Relaxed structures from a DFT study of Ag on Ga's site in InGaZnO4 (P2/m); Ga and Zn ordered in rows

They can include metastable forms, forms that only their symmetry keeps from distorting, and reference structures, such as a clean host or a free molecule. Many lattices were held, and may come from another functional. Learned potentials proposed many of the starting structures, and made any amorphous part.

A supercell with the defect (1 Ag, 23 Ga, 24 In, 96 O and 24 Zn atoms, charge -2), relaxed in r2SCAN:
168
Lattice="-6.6269 -7.6318 8.5523 -6.6422 7.5823 -8.6074 -3.3892 -9.5682 -8.6349" pbc="T T T"
Zn -10.002 -2.008 -17.189
O -9.966 -2.348 -15.169
Ga -8.327 -2.978 -14.732
O -13.327 -5.787 -12.849
O -6.695 -5.774 -12.795
O -8.366 -2.917 -12.792
O -9.993 -5.75 -12.727
O -11.636 -2.902 -12.681
O -8.322 2.789 -12.664
O -10.021 -0.071 -12.502
In -11.671 -4.827 -11.713
In -8.357 -4.819 -11.689
In -6.694 -1.959 -11.674
In -10.008 -1.97 -11.596
In -8.357 0.889 -11.597
O -11.67 -6.736 -10.716
O -6.736 -3.864 -10.667
O -8.388 -6.71 -10.571
O -8.311 -1.056 -10.587
O -10.013 -3.884 -10.534
Zn -11.684 -6.752 -8.726
Zn -6.703 -3.838 -8.687
O -13.325 -7.792 -8.569
Ga -14.954 -6.736 -8.612
Ga -8.373 -6.747 -8.621
Zn -5.04 -6.686 -8.572
Ga -10.026 -3.893 -8.593
Zn -8.345 -1.002 -8.634
Ga -5.023 -0.98 -8.597
Ga -6.676 1.87 -8.576
O -6.799 -7.744 -8.498
O -8.401 -4.854 -8.406
O -4.981 -4.673 -8.401
O -10.059 -2.003 -8.38
O -6.709 3.752 -8.388
O -9.982 -7.673 -8.341
O -11.64 -4.816 -8.313
O -6.623 -1.897 -8.272
O -8.287 0.947 -8.272
O -14.744 -6.616 -6.705
O -13.376 -9.651 -6.499
O -6.747 -9.605 -6.462
O -8.415 -6.759 -6.473
O -5.311 -6.487 -6.545
O -10.046 -3.913 -6.462
O -9.969 -9.56 -6.356
O -11.604 -6.724 -6.369
O -3.417 -3.856 -6.424
O -11.687 -1.017 -6.448
O -5.041 -0.984 -6.422
O -6.689 1.861 -6.445
O -8.359 4.678 -6.448
O -13.254 -3.833 -6.344
O -6.653 -3.768 -6.34
O -8.283 -0.951 -6.341
O -9.943 1.883 -6.336
O -4.876 4.713 -6.328
Ga -8.351 -10.527 -6.174
Ga -10.004 -7.679 -6.174
Ga -11.666 -4.843 -6.18
Ga -6.653 -1.905 -6.154
Zn -11.674 -10.557 -6.119
Zn -13.332 -7.722 -6.095
Ag -3.418 -7.693 -6.1
Zn -8.317 -4.827 -6.1
Ga -5.042 -4.744 -6.127
Zn -9.989 -1.973 -6.085
Zn -3.341 -1.927 -6.056
Ga -8.304 0.939 -6.15
Zn -6.628 3.816 -6.071
Zn -5.053 -10.527 -6.047
Zn -6.701 -7.677 -6.042
Zn -4.98 0.949 -6.05
O -8.336 -10.521 -4.235
O -9.998 -7.673 -4.227
O -11.65 -4.843 -4.235
O -5.017 -4.794 -4.179
O -13.289 -1.969 -4.217
O -6.654 -1.93 -4.211
O -8.292 0.932 -4.222
O -9.996 -13.421 -4.052
O -11.656 -10.532 -4.134
O -13.311 -7.673 -4.108
O -6.65 -7.645 -4.064
O -8.298 -4.804 -4.108
O -9.958 -1.954 -4.114
O -3.309 -1.915 -4.072
O -4.958 0.963 -4.076
O -11.631 0.928 -4.03
In -11.667 -12.441 -3.078
In -8.339 -12.42 -3.097
In -10.001 -9.571 -3.138
In -6.678 -9.561 -3.082
In -11.659 -6.73 -3.111
In -8.329 -6.717 -3.086
In -13.305 -3.882 -3.122
In -9.978 -3.873 -3.115
In -6.66 -3.847 -3.081
In -3.349 -3.831 -3.067
In -11.623 -1.015 -3.055
In -8.299 -0.995 -3.118
In -4.99 -0.97 -3.088
In -9.94 1.872 -3.073
In -6.631 1.891 -3.082
In -5.017 -6.696 -2.986
In -1.671 -0.97 -3.017
In -3.317 1.896 -3.01
O -11.753 -14.325 -2.058
O -6.686 -11.469 -2.088
O -8.367 -8.633 -2.083
O -10.008 -5.786 -2.093
O -11.647 -2.971 -2.108
O -5.031 -2.878 -2.064
O -6.666 -0.036 -2.082
O -8.239 -14.272 -1.99
O -9.997 -11.432 -2.029
O -11.644 -8.625 -1.981
O -13.299 -5.781 -1.963
O -3.378 -5.679 -1.982
O -8.312 -2.902 -1.974
O -9.906 -0.063 -2.019
O -3.361 -0.033 -1.952
O -5.074 -8.638 -1.873
O -6.682 -5.744 -1.934
O -1.681 -2.899 -1.93
O -9.925 -15.248 -0.134
Zn -6.698 -11.459 -0.101
Ga -10.006 -11.442 -0.084
Zn -8.328 -8.602 -0.106
Zn -9.956 -5.777 -0.111
Zn -11.6 -2.937 -0.12
Zn -5.007 -2.88 -0.087
Ga -9.925 -0.072 -0.068
Zn -6.64 -0.026 -0.105
Ga -5.043 -8.608 0.04
Ga -6.677 -5.754 0.018
Zn -3.368 -5.72 -0.024
Ga -8.303 -2.917 -0.027
Ga -1.697 -2.865 0.02
Ga -3.354 -0.032 -0.002
O -8.412 -12.377 0.057
O -11.472 -1.028 0.142
O -1.774 -1.005 0.138
O -10.034 -9.563 0.181
O -11.681 -6.73 0.169
O -5.067 -6.722 0.201
O -6.696 -3.876 0.178
O -8.314 -1.042 0.187
O -6.651 -9.533 0.339
O -8.271 -6.687 0.286
O -9.891 -3.855 0.273
O -3.312 -3.785 0.336
O -4.96 -0.958 0.325
O -6.691 -5.762 2.146
O -8.311 -2.929 2.148
O -8.261 -8.556 2.278
O -9.88 -5.735 2.256
O -4.949 -2.848 2.288
Zn -8.345 -12.42 2.514
Ga -6.652 -9.543 2.455
Ga -8.275 -6.69 2.528
Ga -9.904 -3.858 2.459
Ga -3.321 -3.805 2.464
Zn -5.006 -6.676 2.612
Zn -6.632 -3.847 2.615
O -8.271 -6.677 4.45
In -6.61 -5.722 5.782
O -6.655 -7.725 6.567
